Relaxed structures: InAs/In0.375Al0.625As0.5625P0.4375 on InP(001)

Each layer is strained to the substrate's lattice, and an alloy is one quasirandom cell.

A superlattice of the two layers (Al15As38In33P10), relaxed in r2SCAN:
96
Lattice="8.3226 0 0 0 8.3226 0 0 0 35.6058" pbc="T T T"
In 4.214 4.212 0.819
In 8.257 4.2 0.759
In 4.201 8.278 0.793
In 8.273 8.283 0.776
As 2.059 4.176 2.299
As 2.071 8.306 2.31
As 6.254 4.176 2.425
As 6.243 8.308 2.41
In 2.074 2.083 3.88
In 2.073 6.238 3.913
In 6.243 2.076 3.962
In 6.247 6.247 3.995
As 0.02 2.081 5.506
As 4.136 2.082 5.499
As 0.022 6.243 5.532
As 4.137 6.24 5.521
In 0.009 0.008 7.093
In 4.151 0.006 7.088
In 0.009 4.155 7.095
In 4.152 4.155 7.092
As 2.08 0.003 8.674
As 6.242 0.003 8.66
As 2.081 4.159 8.679
As 6.242 4.159 8.665
In 2.079 2.078 10.25
In 6.247 2.078 10.248
In 2.078 6.245 10.246
In 6.247 6.244 10.244
As 0.005 2.08 11.832
As 4.16 2.07 11.817
As 0.005 6.242 11.833
As 4.16 6.251 11.817
In 0.013 0.001 13.414
In 4.154 0 13.408
In 0.02 4.159 13.414
In 4.147 4.16 13.373
As 6.225 4.154 14.936
As 2.087 0.003 15.012
As 6.243 0.004 14.971
As 2.105 4.155 14.999
In 6.222 2.094 16.529
In 6.224 6.225 16.509
In 2.113 2.083 16.6
In 2.113 6.237 16.583
As 8.295 2.162 18.109
As 8.294 6.154 18.085
As 4.205 2.064 18.201
As 4.207 6.252 18.174
Al 4.211 4.169 19.507
Al 8.274 4.169 19.506
Al 4.25 8.308 19.56
In 8.239 8.308 19.576
As 2.081 4.179 20.752
As 2.194 8.3 20.88
As 6.241 4.174 20.956
P 6.123 8.3 21.058
In 2.116 2.119 22.342
Al 6.21 2.052 22.302
In 2.113 6.198 22.408
Al 6.211 6.259 22.379
As 8.214 2.06 23.714
P 8.211 6.257 23.696
As 4.281 2.18 23.811
P 4.28 6.147 23.804
Al 4.246 4.213 25.196
In 8.244 4.21 25.211
In 4.194 8.283 25.235
In 8.291 8.268 25.26
As 2.199 4.183 26.593
P 6.119 4.185 26.652
P 2.093 8.304 26.709
P 6.23 8.308 26.763
Al 2.122 2.061 27.931
Al 6.2 2.111 27.9
Al 6.165 6.219 27.948
Al 2.162 6.264 27.981
As 8.302 2.184 29.193
As 8.302 6.142 29.187
As 4.186 2.068 29.33
P 4.19 6.256 29.319
Al 4.193 4.216 30.619
Al 8.282 4.174 30.64
Al 4.242 8.268 30.669
In 8.228 8.315 30.654
As 2.081 4.192 31.892
As 2.172 8.298 31.967
As 6.229 4.185 32.065
P 6.132 8.298 32.151
Al 6.206 2.05 33.397
In 2.105 2.102 33.444
In 2.086 6.226 33.529
Al 6.217 6.271 33.489
As 8.203 2.072 34.828
P 8.197 6.25 34.843
As 4.275 2.096 34.894
P 4.272 6.233 34.88
